Relaxed structures from a DFT study of the Σ5 (001) twist grain boundary in rock-salt MgO

They can include metastable forms and reference structures, such as a clean host or a free molecule. Learned potentials proposed many of the starting structures, and made any amorphous part.

One form of the boundary (83 Mg and 83 O atoms), relaxed in r2SCAN:
166
Lattice="6.6467 0 0 0 6.6467 0 -3.3234 0.6647 36.0175" pbc="T T T"
O 3.323 0 0
Mg 1.33 0.665 -0.001
O 5.982 1.329 0
Mg 3.988 1.994 0
O 1.994 2.658 0
Mg 0 3.323 0
O 4.653 3.988 0
Mg 2.658 4.653 0
O 0.664 5.318 0
Mg 5.317 5.982 0.001
O 1.33 0.665 2.101
Mg 5.983 1.327 2.102
O 3.988 1.994 2.101
Mg 1.994 2.659 2.102
O 0 3.323 2.101
Mg 4.652 3.99 2.102
O 2.658 4.652 2.101
Mg 0.663 5.317 2.102
O 5.317 5.982 2.106
Mg 3.325 6.647 2.102
Mg 1.322 0.652 4.199
O 5.988 1.335 4.201
Mg 4.001 1.986 4.199
O 1.994 2.659 4.21
Mg -0.013 3.331 4.199
O 4.647 3.982 4.201
Mg 2.667 4.665 4.199
O 0.67 5.311 4.201
Mg 5.317 5.982 4.231
O 3.318 6.653 4.201
Mg 1.994 2.659 6.248
O 1.301 0.655 6.313
Mg 6.025 1.333 6.315
O 3.998 1.966 6.313
O -0.01 3.351 6.313
Mg 4.61 3.985 6.315
O 2.687 4.663 6.313
Mg 0.668 5.275 6.315
O 5.317 5.982 6.322
Mg 3.32 6.689 6.315
Mg 1.016 0.313 8.479
O 2.989 0.331 8.479
O -0.334 1.663 8.479
Mg 4.339 1.681 8.479
Mg -0.351 3.637 8.479
O 4.322 3.654 8.479
O 0.998 4.987 8.479
Mg 2.972 5.004 8.479
Mg 2.701 0.661 10.643
O 4.625 1.339 10.645
Mg -0.003 1.952 10.643
O 1.994 2.659 10.636
Mg 3.991 3.366 10.643
O -0.637 3.978 10.645
Mg 1.287 4.656 10.643
O 3.313 5.289 10.645
O 0.674 6.675 10.645
Mg 5.317 5.982 10.71
Mg 1.994 2.659 12.727
O 5.317 5.982 12.748
O 2.665 0.659 12.757
Mg 4.645 1.342 12.759
O -0.006 1.988 12.757
O 3.994 3.329 12.757
Mg -0.657 3.975 12.759
O 1.323 4.658 12.757
Mg 3.311 5.31 12.759
Mg 0.677 6.655 12.759
Mg 2.659 0.667 14.856
O 4.653 1.329 14.857
Mg 0.002 1.993 14.856
O 1.994 2.659 14.852
Mg 3.986 3.324 14.856
O -0.665 3.988 14.857
Mg 1.329 4.651 14.856
O 3.324 5.318 14.857
Mg -1.329 5.982 14.856
O 0.664 6.647 14.857
O 2.659 0.665 16.958
Mg 4.653 1.329 16.958
O 0 1.994 16.958
Mg 1.994 2.659 16.957
O 3.988 3.323 16.958
Mg -0.665 3.988 16.958
O 1.329 4.652 16.958
Mg 3.323 5.318 16.958
O -1.329 5.982 16.958
Mg 0.665 6.646 16.958
Mg 2.659 0.665 19.06
O 4.653 1.329 19.06
Mg 0 1.994 19.06
O 1.994 2.659 19.06
Mg 3.988 3.323 19.06
O -0.664 3.988 19.06
Mg 1.329 4.653 19.06
O 3.323 5.317 19.06
Mg -1.33 5.982 19.06
O 0.665 6.646 19.06
O 2.659 0.665 21.161
Mg 4.653 1.329 21.162
O 0 1.994 21.161
Mg 1.995 2.661 21.161
O 3.988 3.323 21.161
Mg -0.663 3.987 21.161
O 1.329 4.653 21.166
Mg 3.321 5.318 21.161
O -1.33 5.982 21.161
Mg 0.664 6.645 21.161
Mg 2.646 0.657 23.259
O -1.994 1.329 23.27
Mg 0.013 2.002 23.259
O 2 2.653 23.261
Mg 3.98 3.336 23.259
O -0.67 3.982 23.261
Mg 1.329 4.653 23.29
O 3.329 5.324 23.261
Mg -1.322 5.969 23.259
O 0.659 6.653 23.261
Mg -1.994 1.329 25.308
O 2.649 0.637 25.372
O 0.01 2.022 25.372
Mg 2.036 2.655 25.374
O 3.96 3.333 25.372
Mg -0.668 3.946 25.375
O 1.329 4.653 25.382
Mg 3.327 5.36 25.375
O -1.301 5.972 25.372
Mg 0.622 6.65 25.375
Mg 0.351 2.307 27.539
O 2.325 2.325 27.539
O -0.999 3.657 27.539
Mg 3.675 3.675 27.538
Mg -1.016 5.631 27.539
O 3.657 5.648 27.539
O 0.334 6.981 27.538
Mg 2.307 6.998 27.538
Mg 0.003 0.622 29.702
O -1.994 1.329 29.695
Mg 2.655 2.037 29.702
O 0.637 2.649 29.705
Mg -1.287 3.327 29.702
O 3.333 3.96 29.705
O -0.675 5.345 29.705
Mg -2.701 5.979 29.702
O 2.022 6.657 29.705
Mg 1.329 4.653 29.769
O 0.006 0.659 31.816
Mg -1.994 1.329 31.787
O 2.653 2 31.816
Mg 0.657 2.646 31.818
O -1.323 3.329 31.816
Mg 3.336 3.98 31.818
O 1.329 4.653 31.807
Mg -0.678 5.325 31.818
O -2.665 5.976 31.816
Mg 2.002 6.66 31.818
Mg -0.002 0.664 33.916
O -1.994 1.329 33.911
Mg 2.661 1.994 33.916
O 0.665 2.659 33.916
Mg -1.329 3.321 33.916
O 3.323 3.988 33.916
Mg 1.329 4.653 33.915
O -0.664 5.317 33.916
Mg -2.659 5.984 33.916
O 1.994 6.646 33.916

One form of the boundary (85 Mg and 85 O atoms), relaxed in r2SCAN:
170
Lattice="6.6467 0 0 0 6.6467 0 2.0468 1.9794 37.7499" pbc="T T T"
O 5.65 0.332 1.051
Mg 3.656 0.997 1.051
O 1.662 1.662 1.051
Mg 6.314 2.326 1.051
O 4.32 2.991 1.051
Mg 2.326 3.656 1.05
O 0.332 4.321 1.051
Mg 4.985 4.985 1.051
O 2.991 5.65 1.051
Mg 0.997 6.314 1.051
Mg 5.65 0.332 3.153
O 3.655 0.997 3.154
Mg 1.662 1.661 3.153
O 6.314 2.327 3.154
Mg 4.321 2.992 3.153
O 2.326 3.656 3.15
Mg 0.332 4.32 3.153
O 4.985 4.985 3.154
Mg 2.99 5.65 3.153
O 0.997 6.315 3.154
O 5.65 0.332 5.249
Mg 2.327 3.656 5.246
Mg 3.665 0.991 5.262
O 1.666 1.669 5.254
Mg 6.308 2.317 5.261
O 4.313 2.996 5.253
O 0.34 4.315 5.254
Mg 4.991 4.995 5.262
O 2.986 5.643 5.253
Mg 0.988 6.32 5.261
Mg 1.676 1.663 7.326
Mg 4.319 3.006 7.328
Mg 6.98 4.305 7.326
Mg 2.976 5.649 7.328
O 3.659 0.985 7.367
O 6.302 2.324 7.368
O 2.327 3.655 7.431
O 4.997 4.988 7.367
O 0.994 6.326 7.368
Mg 5.65 6.979 7.404
Mg 2.352 3.648 10.42
O 5.675 6.972 10.393
Mg 1.023 0.974 10.497
O 3.006 1.658 10.458
Mg 5.027 2.319 10.496
O 7.008 2.995 10.457
O 4.344 4.301 10.457
Mg 6.326 4.979 10.498
O 1.7 5.64 10.456
Mg 3.683 6.322 10.497
O 1.016 0.984 12.57
Mg 3.012 1.664 12.562
O 5.017 2.312 12.571
Mg 7.015 2.989 12.563
O 2.353 3.649 12.575
Mg 4.337 4.307 12.563
O 6.336 4.985 12.57
Mg 1.694 5.633 12.563
O 3.689 6.312 12.571
Mg 5.676 6.972 12.578
Mg 1.024 0.989 14.671
O 3.017 1.654 14.67
Mg 5.012 2.319 14.671
O 7.005 2.984 14.67
Mg 2.353 3.648 14.671
O 4.347 4.313 14.67
Mg 6.34 4.977 14.671
O 1.689 5.643 14.67
Mg 3.682 6.308 14.671
O 5.676 6.972 14.674
O 1.024 0.99 16.773
Mg 3.017 1.654 16.773
O 5.011 2.319 16.773
Mg 7.006 2.984 16.773
O 2.353 3.648 16.773
Mg 4.347 4.313 16.773
O 6.341 4.978 16.773
Mg 1.688 5.642 16.773
O 3.682 6.307 16.773
Mg 5.676 6.972 16.774
Mg 1.023 0.99 18.875
O 3.017 1.654 18.875
Mg 5.011 2.319 18.875
O 7.005 2.984 18.875
Mg 2.353 3.649 18.875
O 4.347 4.313 18.875
Mg 6.341 4.978 18.875
O 1.688 5.642 18.875
Mg 3.682 6.307 18.875
O 5.676 6.972 18.875
Mg 3.017 1.654 20.976
O 5.012 2.319 20.977
Mg 7.005 2.984 20.977
O 2.353 3.649 20.977
Mg 4.347 4.313 20.977
O 6.341 4.978 20.977
Mg 1.688 5.642 20.977
O 3.682 6.307 20.977
Mg 5.676 6.972 20.977
O 7.67 7.636 20.977
O 3.017 1.654 23.076
Mg 5.012 2.318 23.078
O 7.005 2.983 23.08
Mg 2.353 3.649 23.078
O 4.346 4.314 23.08
Mg 6.341 4.978 23.078
O 1.688 5.642 23.08
Mg 3.681 6.307 23.078
O 5.677 6.972 23.08
Mg 7.67 7.637 23.078
Mg 3.018 1.654 25.172
O 5.004 2.314 25.179
Mg 6.999 2.993 25.187
O 2.358 3.641 25.179
Mg 4.356 4.319 25.187
O 6.341 4.978 25.175
Mg 1.679 5.637 25.187
O 3.677 6.314 25.179
Mg 5.682 6.962 25.187
O 7.677 7.642 25.179
Mg 5.01 2.304 27.253
O 6.993 2.986 27.294
Mg 2.367 3.647 27.252
O 4.349 4.326 27.293
Mg 6.342 4.978 27.33
O 1.685 5.631 27.293
Mg 3.667 6.308 27.254
O 5.688 6.969 27.292
Mg 7.671 7.652 27.253
O 3.018 1.654 27.357
Mg 3.043 1.648 30.346
O 6.367 4.971 30.319
O 7.699 2.3 30.382
Mg 5.718 2.977 30.422
O 3.697 3.638 30.383
Mg 1.714 4.321 30.424
Mg 4.374 5.62 30.422
O 2.392 6.302 30.382
Mg 7.017 6.963 30.424
O 5.035 7.641 30.383
Mg 7.706 2.306 32.489
O 5.708 2.984 32.496
Mg 3.703 3.632 32.488
O 8.354 4.311 32.496
Mg 6.367 4.97 32.504
O 4.38 5.63 32.496
Mg 2.386 6.309 32.489
O 7.027 6.957 32.496
Mg 5.028 7.635 32.488
O 3.044 8.294 32.501
O 7.696 2.311 34.596
Mg 5.703 2.976 34.597
O 3.708 3.642 34.596
Mg 8.362 4.306 34.597
O 6.367 4.97 34.6
Mg 4.373 5.634 34.597
O 2.38 6.299 34.596
Mg 7.031 6.965 34.597
O 5.038 7.63 34.596
Mg 3.044 8.294 34.597
Mg 7.697 2.312 36.699
O 5.702 2.976 36.699
Mg 3.708 3.641 36.699
O 8.361 4.306 36.699
Mg 6.367 4.97 36.699
O 4.373 5.635 36.699
Mg 2.379 6.3 36.699
O 7.032 6.965 36.699
Mg 5.038 7.629 36.699
O 3.044 8.294 36.699

One form of the boundary (75 Mg and 75 O atoms), relaxed in r2SCAN:
150
Lattice="6.6467 0 0 0 6.6467 0 1.992 0.6904 33.5447" pbc="T T T"
O 0 0 0
Mg 4.653 0.665 0
O 2.658 1.329 0
Mg 0.665 1.994 0
O 5.318 2.658 0
Mg 3.323 3.323 0
O 1.329 3.988 0
Mg 5.982 4.653 0
O 3.988 5.318 0
Mg 1.994 5.982 0
O 4.652 0.664 2.103
Mg 2.659 1.329 2.102
O 0.664 1.994 2.103
Mg 5.318 2.659 2.102
O 3.323 3.323 2.099
Mg 1.329 3.987 2.102
O 5.983 4.652 2.103
Mg 3.987 5.318 2.102
O 1.994 5.983 2.103
Mg 6.647 6.647 2.102
Mg 4.662 0.658 4.21
O 2.664 1.337 4.203
Mg 0.659 1.985 4.21
O 5.31 2.664 4.203
Mg 3.323 3.324 4.195
O 1.337 3.983 4.202
Mg 5.988 4.662 4.21
O 3.983 5.31 4.202
Mg 1.984 5.988 4.21
O 6.647 6.647 4.198
O 4.655 0.652 6.317
Mg 2.674 1.33 6.276
O 0.653 1.991 6.316
Mg 5.316 2.674 6.275
Mg 1.33 3.973 6.276
O 5.994 4.655 6.316
Mg 3.973 5.316 6.276
O 1.991 5.994 6.316
O 3.323 3.324 6.38
Mg 6.647 6.647 6.354
O 6.646 6.659 9.341
Mg 1.992 0.663 9.446
O 3.975 1.345 9.405
Mg 5.996 2.006 9.446
O 1.331 2.684 9.405
Mg 3.323 3.336 9.368
O 5.313 3.989 9.405
Mg 0.649 4.667 9.445
O 2.67 5.328 9.405
Mg 4.652 6.01 9.445
O 1.986 0.673 11.519
Mg 3.981 1.352 11.511
O 5.986 2 11.519
Mg 1.338 2.678 11.511
O 3.322 3.336 11.524
Mg 5.307 3.995 11.511
O 7.305 4.673 11.519
Mg 2.664 5.321 11.511
O 4.659 6 11.519
Mg 6.646 6.66 11.526
Mg 1.993 0.677 13.62
O 3.987 1.342 13.618
Mg 5.982 2.007 13.62
O 1.328 2.672 13.618
Mg 3.322 3.336 13.62
O 5.317 4 13.618
Mg 7.31 4.665 13.62
O 2.658 5.331 13.618
Mg 4.651 5.996 13.62
O 6.646 6.66 13.622
O 1.993 0.678 15.721
Mg 3.987 1.342 15.721
O 5.981 2.007 15.721
Mg 1.328 2.672 15.721
O 3.322 3.336 15.721
Mg 5.316 4.001 15.721
O 7.311 4.666 15.721
Mg 2.658 5.33 15.721
O 4.652 5.995 15.721
Mg 6.646 6.66 15.722
Mg 1.993 0.678 17.823
O 3.987 1.342 17.823
Mg 5.981 2.007 17.824
O 1.328 2.672 17.823
Mg 3.322 3.336 17.824
O 5.316 4.001 17.823
Mg 7.31 4.665 17.824
O 2.658 5.33 17.823
Mg 4.652 5.995 17.824
O 6.646 6.659 17.823
O 1.993 0.677 19.922
Mg 3.987 1.342 19.925
O 5.981 2.006 19.927
Mg 1.329 2.672 19.925
O 3.322 3.337 19.927
Mg 5.316 4.001 19.925
O 7.311 4.665 19.927
Mg 2.657 5.33 19.925
O 4.652 5.995 19.927
Mg 6.645 6.66 19.925
Mg 1.993 0.678 22.018
O 3.98 1.337 22.026
Mg 5.975 2.016 22.034
O 1.333 2.664 22.026
Mg 3.332 3.342 22.034
O 5.316 4.001 22.021
Mg 7.301 4.659 22.034
O 2.652 5.338 22.026
Mg 4.658 5.985 22.034
O 6.653 6.665 22.026
Mg 3.986 1.327 24.1
O 5.969 2.01 24.139
Mg 7.99 2.671 24.1
O 3.325 3.348 24.139
O 7.308 4.653 24.14
Mg 2.642 5.331 24.099
O 4.664 5.992 24.14
Mg 6.647 6.674 24.099
O 1.993 0.678 24.203
Mg 5.316 4.001 24.177
Mg 1.992 0.69 27.191
O 6.648 1.343 27.229
O 2.644 2.682 27.228
O 5.315 4.013 27.165
O 7.986 5.346 27.228
O 3.983 6.685 27.228
Mg 4.666 2.021 27.269
Mg 7.309 3.364 27.268
Mg 3.322 4.664 27.269
Mg 5.965 6.007 27.269
O 1.992 0.69 29.347
Mg 6.654 1.349 29.334
O 4.656 2.027 29.342
Mg 2.651 2.675 29.334
O 7.302 3.354 29.342
Mg 5.315 4.014 29.35
O 3.329 4.673 29.342
Mg 7.98 5.353 29.334
O 5.975 6.001 29.342
Mg 3.976 6.679 29.334
Mg 1.992 0.69 31.443
O 6.644 1.355 31.441
Mg 4.651 2.019 31.443
O 2.656 2.685 31.441
Mg 7.31 3.35 31.443
O 5.315 4.014 31.445
Mg 3.321 4.678 31.443
O 7.974 5.343 31.441
Mg 5.979 6.008 31.443
O 3.986 6.673 31.441

One form of the boundary (81 Mg and 81 O atoms), relaxed in r2SCAN:
162
Lattice="6.6467 0 0 0 6.6467 0 -3.3242 0.6652 36.0482" pbc="T T T"
O 5.65 0.332 1.05
O 1.661 1.662 1.05
O 4.321 2.991 1.05
O 2.991 5.65 1.05
Mg 3.656 0.997 1.05
Mg 6.313 2.328 1.05
Mg 2.325 3.654 1.051
O 0.332 4.32 1.056
Mg 4.987 4.986 1.051
Mg 0.998 6.313 1.051
Mg 5.665 0.324 3.149
Mg 1.646 1.67 3.149
Mg 4.329 3.006 3.149
Mg 2.983 5.635 3.149
O 3.656 0.997 3.15
O 6.307 2.318 3.152
O 2.335 3.649 3.152
Mg 0.332 4.32 3.176
O 4.977 4.992 3.152
O 1.004 6.323 3.152
Mg 3.656 0.997 5.165
O 0.332 4.32 5.239
O 5.65 0.312 5.272
O 1.661 1.682 5.272
Mg -0.366 2.334 5.274
O 4.341 2.992 5.272
Mg 2.318 3.622 5.275
Mg 4.993 5.019 5.275
O 2.97 5.649 5.272
Mg 1.031 6.306 5.275
Mg 1.344 1.945 7.43
O -0.624 2.03 7.421
Mg 4.604 3.308 7.43
O 2.623 3.364 7.421
Mg 2.707 5.332 7.43
O 4.688 5.277 7.421
O 1.289 6.611 7.421
Mg -0.68 6.696 7.43
Mg -0.68 1.945 9.543
Mg 2.708 3.308 9.543
Mg 4.604 5.333 9.543
Mg 1.344 6.696 9.543
O 1.289 2.03 9.552
O 4.688 3.364 9.552
O 2.623 5.277 9.552
O -0.624 6.611 9.552
O 1.661 0.312 11.701
O -0.997 1.682 11.701
Mg 1.031 2.334 11.699
O 2.97 2.992 11.701
Mg 4.993 3.622 11.699
O 0.332 4.321 11.734
Mg 2.318 5.019 11.699
O 4.341 5.65 11.701
Mg -0.367 6.307 11.699
Mg 3.655 0.997 11.808
Mg 1.646 0.324 13.824
O 3.655 0.997 13.823
Mg -0.982 1.67 13.824
O 1.004 2.318 13.821
Mg 2.983 3.006 13.824
O 4.976 3.649 13.821
Mg 0.332 4.321 13.797
O 2.335 4.992 13.821
Mg 4.328 5.635 13.824
O -0.34 6.323 13.821
O 1.661 0.332 15.923
Mg 3.655 0.997 15.923
O -0.997 1.662 15.923
Mg 0.998 2.328 15.922
O 2.99 2.991 15.923
Mg 4.986 3.655 15.922
O 0.332 4.321 15.917
Mg 2.325 4.986 15.922
O 4.321 5.65 15.923
Mg -0.334 6.313 15.922
Mg 1.661 0.333 18.024
O 3.655 0.998 18.024
Mg -0.997 1.662 18.024
O 0.997 2.327 18.024
Mg 2.991 2.992 18.025
O -1.662 3.656 18.024
Mg 0.332 4.32 18.023
O 2.326 4.985 18.024
Mg 4.32 5.65 18.024
O -0.333 6.314 18.024
Mg 3.656 0.999 20.126
O -0.998 1.662 20.125
Mg 0.998 2.326 20.126
O 2.991 2.991 20.131
Mg -1.663 3.657 20.126
O 0.332 4.32 20.125
Mg 2.325 4.984 20.126
O 4.32 5.649 20.125
Mg -0.333 6.315 20.125
O 1.661 6.98 20.125
O 3.662 0.989 22.227
Mg -1.006 1.677 22.224
O 0.988 2.32 22.227
O -1.654 3.663 22.227
Mg 0.34 4.306 22.224
O 2.319 4.994 22.227
Mg 4.305 5.642 22.224
O -0.333 6.315 22.225
Mg 1.676 6.988 22.224
Mg 2.991 2.991 22.251
Mg -0.333 6.315 24.24
Mg 3.689 1.005 24.349
O -1.018 1.662 24.347
Mg 1.004 2.293 24.349
O 2.99 2.991 24.314
Mg -1.67 3.69 24.349
O 0.352 4.32 24.347
Mg 2.292 4.977 24.349
O 4.319 5.629 24.347
O 1.662 7 24.347
Mg 1.978 0.616 26.505
O 3.947 0.701 26.496
Mg -1.281 1.979 26.505
O 0.7 2.035 26.496
O -1.366 3.948 26.496
Mg 0.615 4.004 26.505
O 2.034 5.282 26.496
Mg 4.002 5.367 26.505
Mg 4.002 0.616 28.618
O 2.034 0.701 28.627
O -1.366 2.035 28.627
Mg 0.615 1.98 28.618
O 0.7 3.948 28.627
Mg -1.281 4.004 28.618
O 3.947 5.282 28.627
Mg 1.978 5.367 28.618
Mg 2.292 1.005 30.774
O 0.352 1.663 30.776
Mg -1.67 2.293 30.774
O 2.99 2.992 30.809
Mg 1.004 3.69 30.774
O -1.018 4.32 30.776
Mg 3.689 4.978 30.774
O 1.661 5.63 30.776
O -2.328 7 30.776
Mg -0.333 6.315 30.883
O 2.319 0.989 32.896
Mg 0.34 1.677 32.899
O -1.654 2.32 32.896
Mg 2.99 2.992 32.872
O 0.988 3.663 32.896
Mg -1.006 4.306 32.899
O -2.985 4.994 32.896
Mg 1.676 5.642 32.899
O -0.333 6.315 32.898
Mg -2.342 6.988 32.899
Mg 2.325 0.999 34.997
O 0.332 1.662 34.998
Mg -1.664 2.326 34.997
O 2.99 2.992 34.992
Mg 0.997 3.658 34.997
O -0.999 4.321 34.998
Mg -2.991 4.984 34.998
O 1.661 5.65 34.998
Mg -0.333 6.315 34.998
O -2.327 6.98 34.998
